Relaxed structures: Pca21 PtGeSe(010) on C2/m Ga2O3(100)

1 cell of PtGeSe(010) on 2 of Ga2O3(100), with [100] along [001]; the film is strained by +1.2% and −3.8% in the plane and +1.1% along its normal. The learned potential PET-MAD placed the film on the substrate, for up to three pairs of terminations. DFT then relaxed up to 6 Å on each side of the interface, with the rest of the substrate held and the rest of the film rigid, and the same atoms of each slab alone.

The interface (32 Ga, 16 Ge, 48 O, 16 Pt and 16 Se atoms), relaxed in r2SCAN+rVV10:
128
Lattice="0 5.807 0 -6.0793 0 0 0 0 61.44" pbc="T T F"
O -4.562 1.219 6.953
O -1.522 1.219 6.953
O -4.56 4.522 6.972
O -1.52 4.522 6.972
Ga -3.042 5.777 7.23
Ga -0.002 5.777 7.23
Ga -4.56 2.866 7.831
Ga -1.52 2.866 7.831
O -3.04 2.854 8.893
O 0 2.854 8.893
O -3.04 5.8 9.121
O 0 5.8 9.121
Ga -4.559 5.769 10.136
Ga -1.52 5.769 10.136
Ga -3.042 2.958 10.842
Ga -0.002 2.958 10.842
O -4.561 1.573 11.046
O -1.521 1.573 11.046
O -4.561 4.153 10.977
O -1.522 4.153 10.977
O -3.04 2.749 12.865
O 0 2.749 12.865
O -3.04 0.141 12.953
O 0 0.141 12.953
Ga -4.559 1.353 13.033
Ga -1.52 1.353 13.033
Ga -3.04 4.341 13.841
Ga 0 4.341 13.841
O -4.559 4.299 14.88
O -1.52 4.299 14.88
O -4.559 1.485 14.963
O -1.52 1.485 14.963
Ga -3.04 1.442 16.002
Ga 0 1.442 16.002
Ga -4.559 4.431 16.81
Ga -1.52 4.431 16.81
O -3.04 5.643 16.89
O 0 5.643 16.89
O -3.04 3.035 16.978
O 0 3.035 16.978
O -4.559 4.206 18.806
O -1.52 4.206 18.806
O -4.559 1.599 18.895
O -1.52 1.599 18.895
Ga -3.04 2.811 18.974
Ga 0 2.811 18.974
Ga -4.559 5.799 19.782
Ga -1.52 5.799 19.782
O -3.04 5.756 20.821
O 0 5.756 20.821
O -3.04 2.943 20.905
O 0 2.943 20.905
Ga -4.559 2.9 21.944
Ga -1.52 2.9 21.944
Ga -3.04 0.081 22.751
Ga 0 0.081 22.751
O -4.559 1.293 22.831
O -1.52 1.293 22.831
O -4.559 4.492 22.919
O -1.52 4.492 22.919
O -6.071 5.667 24.738
O -3.039 5.666 24.738
O -6.069 3.083 24.818
O -3.037 3.083 24.818
Ga -4.554 4.285 24.928
Ga -1.514 4.279 24.925
Ga -6.06 1.468 25.661
Ga -3.044 1.468 25.661
O -4.552 1.422 26.698
O -1.512 1.423 26.657
O -4.55 4.398 26.877
O -1.511 4.398 26.863
Ga -6.075 4.38 27.92
Ga -3.025 4.38 27.922
Ga -1.509 1.457 28.535
Ga -4.55 1.458 28.614
O 0 2.715 28.748
O -3.013 0.195 28.849
O -0.003 0.193 28.849
O -3.018 2.719 28.751
Se -4.439 1.875 31.443
Se -1.397 3.547 31.415
Pt -2.167 1.269 32.328
Pt -5.218 4.14 32.33
Ge -5.949 0.594 32.9
Ge -2.9 4.799 32.893
Ge -2.966 1.925 34.515
Ge -6.013 3.477 34.512
Pt -5.224 1.278 35.179
Pt -2.187 4.125 35.183
Se -1.479 0.596 35.958
Se -4.521 4.804 35.956
Se -4.51 1.894 37.638
Se -1.469 3.506 37.639
Pt -2.164 1.207 38.411
Pt -5.203 4.194 38.412
Ge -5.962 0.586 39.128
Ge -2.921 4.815 39.129
Ge -2.921 1.911 40.646
Ge -5.962 3.49 40.646
Pt -5.204 1.291 41.362
Pt -2.165 4.11 41.364
Se -1.469 0.602 42.135
Se -4.511 4.798 42.135
Se -4.51 1.894 43.801
Se -1.469 3.506 43.801
Pt -2.164 1.207 44.573
Pt -5.203 4.194 44.574
Ge -5.962 0.586 45.29
Ge -2.921 4.815 45.291
Ge -2.921 1.911 46.809
Ge -5.962 3.49 46.808
Pt -5.204 1.291 47.524
Pt -2.165 4.11 47.526
Se -1.469 0.602 48.298
Se -4.511 4.798 48.297
Se -4.524 1.903 49.969
Se -1.482 3.498 49.969
Pt -2.195 1.216 50.738
Pt -5.234 4.186 50.739
Ge -6.011 0.585 51.415
Ge -2.971 4.816 51.414
Ge -2.931 1.889 53.044
Ge -5.969 3.513 53.045
Pt -5.246 1.233 53.598
Pt -2.209 4.168 53.598
Se -1.451 0.622 54.521
Se -4.491 4.78 54.525

The strained slab of Pca21 PtGeSe(010) alone (16 Ge, 16 Pt and 16 Se atoms), relaxed in r2SCAN+rVV10:
48
Lattice="0 5.807 0 -6.0793 0 0 0 0 38.4" pbc="T T F"
Se -4.402 1.869 7.627
Se -1.363 3.529 7.626
Pt -2.136 1.269 8.567
Pt -5.176 4.129 8.567
Ge -5.898 0.604 9.131
Ge -2.859 4.794 9.131
Ge -2.925 1.922 10.753
Ge -5.966 3.475 10.753
Pt -5.181 1.275 11.414
Pt -2.142 4.123 11.415
Se -1.435 0.595 12.191
Se -4.475 4.803 12.192
Se -4.46 1.891 13.872
Se -1.419 3.504 13.873
Pt -2.115 1.204 14.645
Pt -5.154 4.191 14.645
Ge -5.912 0.583 15.361
Ge -2.872 4.812 15.362
Ge -2.872 1.908 16.88
Ge -5.913 3.487 16.879
Pt -5.155 1.288 17.595
Pt -2.116 4.107 17.597
Se -1.42 0.599 18.369
Se -4.462 4.796 18.369
Se -4.46 1.891 20.034
Se -1.419 3.504 20.035
Pt -2.115 1.204 20.807
Pt -5.154 4.191 20.807
Ge -5.912 0.583 21.523
Ge -2.872 4.812 21.524
Ge -2.872 1.908 23.042
Ge -5.913 3.487 23.042
Pt -5.155 1.288 23.757
Pt -2.116 4.107 23.759
Se -1.42 0.599 24.531
Se -4.462 4.796 24.531
Se -4.475 1.9 26.203
Se -1.433 3.496 26.202
Pt -2.146 1.213 26.972
Pt -5.184 4.183 26.972
Ge -5.962 0.582 27.648
Ge -2.921 4.813 27.647
Ge -2.882 1.887 29.278
Ge -5.92 3.51 29.279
Pt -5.197 1.23 29.831
Pt -2.159 4.166 29.831
Se -1.402 0.619 30.755
Se -4.442 4.778 30.758
